Relaxed structures from a DFT study of gaseous NFBr; name: bromofluoronitrogen

They can include metastable forms and fragments. An ion may have rearranged or come apart. Learned potentials proposed many of the starting structures.

The neutral form of NFBr (1 Br, 1 F and 1 N atoms, doublet), relaxed in ωB97X-D3(BJ):
3
pbc="F F F"
N -0.363 0.387 -0.375
F -0.821 0.233 0.889
Br 1.184 -0.62 -0.514

The cation of NFBr (1 Br, 1 F and 1 N atoms, charge +1, singlet), relaxed in ωB97X-D3(BJ):
3
pbc="F F F"
N -0.302 0.33 -0.362
F -0.848 0.291 0.792
Br 1.15 -0.621 -0.43

The anion of NFBr (1 Br, 1 F and 1 N atoms, charge -1, triplet), relaxed in ωB97X-D3(BJ):
3
pbc="F F F"
N -0.918 0.613 0.05
F -0.764 0.089 1.255
Br 1.682 -0.702 -1.305
